Relaxed point defects in RbK2BiSe3 (P213)

Each is one defect in a periodic cell, named by the atoms that it adds and removes. Nearby atoms may have rearranged, and its site needn't be the most stable one. Unless it was free, the lattice is the bulk crystal's, which may come from another functional.

One interstitial H atom (Bi8HK16Rb8Se24, charge +1), loosely relaxed in r2SCAN+rVV10:
57
Lattice="9.8238 9.8238 0 9.8238 0 -9.8238 0 9.8238 -9.8238" pbc="T T T"
Rb 10.606 10.448 -19.105
K 16.542 17.788 -17.86
Se 15.774 14.75 -16.954
K 13.004 12.93 -16.573
Se 9.878 12.068 -15.682
Rb 18.91 15.299 -15.459
Bi 10.137 9.254 -15.215
Se 7.61 8.702 -14.788
Se 12.516 15.761 -14.709
Bi 15.092 15.106 -14.39
Rb 14.079 9.157 -14.055
Rb 13.997 18.937 -14.033
Se 14.787 12.55 -13.667
K 7.935 11.634 -12.873
K 17.837 11.637 -12.883
K 11.687 13.08 -12.882
Se 10.855 9.881 -12.764
Se 8.769 4.917 -12.06
Se 8.802 14.694 -12.041
K 11.64 6.778 -11.656
K 8.054 8.074 -11.572
K 11.644 16.574 -11.63
Se 4.896 7.619 -10.885
Se 14.71 7.668 -10.886
Rb 5.601 14.068 -10.517
Rb 15.452 14.059 -10.5
Bi 4.577 10.178 -10.177
Bi 14.458 10.222 -10.135
Se 11.998 3.868 -9.779
Se 7.128 10.888 -9.824
Se 12.039 13.694 -9.757
Se 17.026 10.909 -9.742
Bi 9.448 4.61 -9.504
Bi 9.472 14.384 -9.466
Rb 10.531 10.536 -9.145
Se 9.8 7.164 -8.802
Se 9.807 16.945 -8.739
K 3.175 6.658 -8.072
K 12.966 6.677 -8.068
K 6.723 8.012 -7.995
Se 3.835 9.844 -7.62
Se 13.676 9.851 -7.608
H 9.335 2.44 -7.243
Se 5.986 4.928 -7.088
K 6.672 11.573 -6.654
K 12.889 12.931 -6.707
K 6.52 1.734 -6.607
Se 9.842 12.022 -5.98
Rb 9.115 5.726 -5.597
Bi 10.158 9.469 -5.291
Se 2.649 6 -4.9
Se 7.6 8.781 -4.917
Bi 5.229 5.302 -4.553
Se 4.899 2.741 -3.841
K 1.734 3.172 -3.149
Se 10.88 9.8 -2.739
K 8.074 8.06 -1.753

One interstitial H atom (Bi8HK16Rb8Se24, charge -1), loosely relaxed in r2SCAN+rVV10:
57
Lattice="9.8238 9.8238 0 9.8238 0 -9.8238 0 9.8238 -9.8238" pbc="T T T"
Rb 10.508 10.512 -18.943
K 16.586 17.912 -17.874
Se 15.789 14.795 -16.963
K 12.915 12.932 -16.58
Se 9.852 12.1 -15.777
Rb 18.954 15.46 -15.426
Bi 10.165 9.517 -15.152
Se 7.622 8.78 -14.761
Se 12.53 15.786 -14.721
Bi 15.095 15.096 -14.398
Rb 14.095 9.117 -13.999
Rb 14.096 18.933 -14.02
Se 14.757 12.537 -13.731
K 11.587 12.976 -12.984
K 8.004 11.646 -12.933
K 17.827 11.624 -12.853
Se 10.88 9.794 -12.619
Se 8.762 4.893 -12.073
Se 8.78 14.719 -12.03
K 11.693 6.791 -11.551
K 8.096 8.046 -11.585
K 11.659 16.539 -11.642
Se 14.861 7.486 -10.893
Se 4.909 7.562 -10.848
Rb 15.42 13.869 -10.499
Rb 5.592 13.998 -10.501
Bi 14.04 9.94 -10.151
Bi 4.542 10.12 -10.165
H 12.296 9.027 -10.139
Se 7.093 10.861 -9.853
Se 11.995 3.84 -9.799
Se 17.051 10.924 -9.832
Se 12.012 13.652 -9.788
Bi 9.401 4.474 -9.51
Bi 9.457 14.375 -9.467
Rb 10.412 10.526 -9.046
Se 9.741 7.048 -8.774
Se 9.838 16.917 -8.763
K 12.937 6.732 -8.112
K 3.168 6.641 -8.044
K 6.734 7.993 -7.989
Se 3.865 9.832 -7.599
Se 13.733 9.835 -7.484
Se 5.95 4.954 -7.087
K 6.705 1.772 -6.741
K 6.677 11.602 -6.661
K 12.937 12.895 -6.715
Se 9.846 12.071 -5.929
Rb 9.127 5.622 -5.61
Bi 10.214 9.503 -5.271
Se 2.704 5.97 -4.853
Se 7.657 8.778 -4.932
Bi 5.264 5.273 -4.522
Se 4.931 2.707 -3.843
K 1.747 3.181 -3.142
Se 10.96 9.8 -2.728
K 8.128 8.147 -1.72

One interstitial H atom (Bi8HK16Rb8Se24, atomic moments summing to 0.7 μB), loosely relaxed in r2SCAN+rVV10:
57
Lattice="9.8238 9.8238 0 9.8238 0 -9.8238 0 9.8238 -9.8238" pbc="T T T"
Rb 10.522 10.464 -18.854
K 16.551 17.798 -17.832
Se 15.744 14.739 -16.986
K 12.926 12.926 -16.569
Se 9.8 12.169 -15.879
Rb 18.877 15.248 -15.47
Bi 10.189 8.841 -14.962
Se 7.54 8.655 -14.745
Se 12.531 15.824 -14.71
Bi 15.097 15.124 -14.415
Rb 14.052 9.175 -14.04
Rb 14.026 18.966 -14.016
Se 14.767 12.563 -13.692
K 8.017 11.605 -12.998
K 11.594 13.035 -13.012
K 17.827 11.644 -12.898
Se 10.864 9.847 -12.587
Se 8.776 4.905 -12.08
Se 8.787 14.697 -12.037
K 11.633 6.769 -11.676
K 8.065 8.066 -11.576
K 11.648 16.563 -11.626
Se 4.897 7.611 -10.873
Se 14.713 7.621 -10.885
Rb 5.613 14.046 -10.554
Rb 15.451 14.048 -10.537
Bi 4.582 10.178 -10.179
Bi 14.401 10.177 -10.163
Se 7.142 10.895 -9.873
Se 12.025 3.864 -9.813
Se 16.96 10.885 -9.82
Se 12.051 13.671 -9.821
Bi 9.469 4.581 -9.519
Bi 9.483 14.343 -9.483
Rb 10.531 10.502 -9.147
Se 9.802 7.133 -8.791
Se 9.803 16.894 -8.737
K 3.179 6.659 -8.08
K 12.967 6.663 -8.082
K 6.74 8.007 -7.998
Se 3.89 9.844 -7.62
Se 13.682 9.835 -7.61
H 9.24 3.325 -7.054
Se 5.999 4.916 -7.134
K 6.625 1.709 -6.65
K 6.678 11.578 -6.684
K 12.925 12.923 -6.744
Se 9.875 11.994 -5.973
Rb 9.123 5.736 -5.55
Bi 10.177 9.453 -5.227
Se 2.704 6.012 -4.913
Se 7.601 8.795 -4.904
Bi 5.27 5.273 -4.585
Se 4.924 2.717 -3.865
K 1.757 3.17 -3.158
Se 10.866 9.815 -2.669
K 8.072 8.061 -1.73
